Relaxed crystal structures

Ba2TiO4 (C2/m), relaxed in PBE:
{"group": "C2/m", "cell": {"a": 12.523, "b": 6.007, "c": 7.56, "beta": 117.3}, "sites": [["Ba", "4i", 0.5252, 0, 0.2493], ["Ba", "4i", 0.8386, 0, 0.2366], ["Ti", "4i", 0.1783, 0, 0.2283], ["O", "4i", -0.0939, 0, 0.6268], ["O", "4i", 0.3445, 0, 0.3645], ["O", "8j", 0.1409, 0.2484, 0.0724]]}

K2MoO4 (C2/m), no spin, relaxed in PBE:
{"group": "C2/m", "cell": {"a": 12.508, "b": 6.219, "c": 7.661, "beta": 115.96}, "sites": [["K", "4i", 0.5108, 0, 0.2349], ["K", "4i", 0.8439, 0, 0.25], ["Mo", "4i", 0.1773, 0, 0.2284], ["O", "4i", -0.092, 0, 0.6364], ["O", "4i", 0.3334, 0, 0.3817], ["O", "8j", 0.1434, 0.2341, 0.0798]]}

Ba2TiO4 (P21/m), relaxed in PBE:
{"group": "P2_1/m", "cell": {"a": 6.141, "b": 6.292, "c": 7.478, "beta": 110.1}, "sites": [["Ba", "2e", 0.1754, 0.25, 0.518], ["Ba", "2e", 0.2918, 0.25, 0.0657], ["Ti", "2e", 0.2547, 0.75, 0.2969], ["O", "2e", 0.4137, 0.75, 0.5516], ["O", "2e", 0.4599, 0.75, 0.1673], ["O", "4f", 0.0568, -0.0225, 0.2375]]}

BaCaTiO4 (P21/m), relaxed in PBE:
{"group": "P2_1/m", "cell": {"a": 5.909, "b": 6.049, "c": 7.125, "beta": 107.75}, "sites": [["Ca", "2e", 0.1844, 0.25, 0.533], ["Ba", "2e", 0.2763, 0.25, 0.0632], ["Ti", "2e", 0.2688, 0.75, 0.3312], ["O", "2e", 0.4687, 0.75, 0.5768], ["O", "2e", 0.4595, 0.75, 0.1713], ["O", "4f", 0.0558, 0.9811, 0.2878]]}

BaMgTiO4 (Cc), relaxed in PBE:
{"group": "Cc", "cell": {"a": 5.546, "b": 9.519, "c": 8.995, "beta": 88.92}, "sites": [["Ba", "4a", 0.04, -0.007, 0.25], ["Ti", "4a", 0.0009, 0.344, 0.0315], ["Mg", "4a", 0.0038, 0.6903, 0.9308], ["O", "4a", 0.9118, 0.3004, 0.2207], ["O", "4a", 0.3312, 0.3563, 0.0112], ["O", "4a", 0.8584, 0.5148, 0.9997], ["O", "4a", 0.8566, 0.2133, 0.9144]]}

BaCaTiO4 (C2/m), relaxed in PBE:
{"group": "C2/m", "cell": {"a": 12.6, "b": 5.746, "c": 7.25, "beta": 120.02}, "sites": [["Ca", "4i", 0.5302, 0, 0.2337], ["Ba", "4i", 0.8377, 0, 0.2415], ["Ti", "4i", 0.169, 0, 0.2291], ["O", "4i", -0.0787, 0, 0.6405], ["O", "4i", 0.3383, 0, 0.3992], ["O", "8j", 0.129, 0.2616, 0.063]]}

Mg2HfTiO6 (R3), relaxed in PBE:
{"group": "R3", "cell": {"a": 5.226, "c": 14.138}, "sites": [["Mg", "3a", 0, 0, 0.357], ["Mg", "3a", 0, 0, 0.6468], ["Ti", "3a", 0, 0, 0.1483], ["Hf", "3a", 0, 0, 0.8612], ["O", "9b", 0.2958, -0.0007, 0.2513], ["O", "9b", 0.6761, 0.9711, 0.7563]]}
